Relaxed point defects in Nb3B4 (Immm)

Each is one defect in a periodic cell, named by the atoms that it adds and removes. Nearby atoms may have rearranged, and its site needn't be the most stable one. Unless it was free, the lattice is the bulk crystal's, which may come from another functional.

One interstitial H atom (B16HNb12), relaxed in r2SCAN with the lattice free:
29
Lattice="-0.0012 6.6138 0.0013 6.2898 9.9195 0.0015 1.5713 11.5724 -7.0921" pbc="T T T"
B 3.142 13.221 -6.187
B 3.15 16.529 -6.186
B 6.288 19.835 -6.191
B 6.288 23.141 -6.197
B 1.593 9.913 -5.259
B 4.702 19.835 -5.259
B 1.58 13.221 -5.227
B 4.716 16.528 -5.227
Nb 3.147 11.566 -4.474
Nb 3.147 14.873 -4.473
Nb 6.292 18.159 -4.496
Nb 6.293 21.507 -4.494
H 6.289 19.832 -3.576
Nb 1.574 6.61 -2.624
Nb 1.593 9.917 -2.602
Nb 4.695 13.223 -2.6
Nb 4.714 16.53 -2.622
B 3.144 8.262 -1.873
B 3.143 11.569 -1.875
B 6.289 14.899 -1.84
B 6.289 18.158 -1.842
B 1.576 4.96 -0.912
B 1.575 8.258 -0.911
B 4.719 11.563 -0.912
B 4.718 14.88 -0.911
Nb 0.003 3.301 -0.003
Nb 0.002 6.611 -0.001
Nb 3.145 6.607 -0.003
Nb 3.145 9.919 -0.002
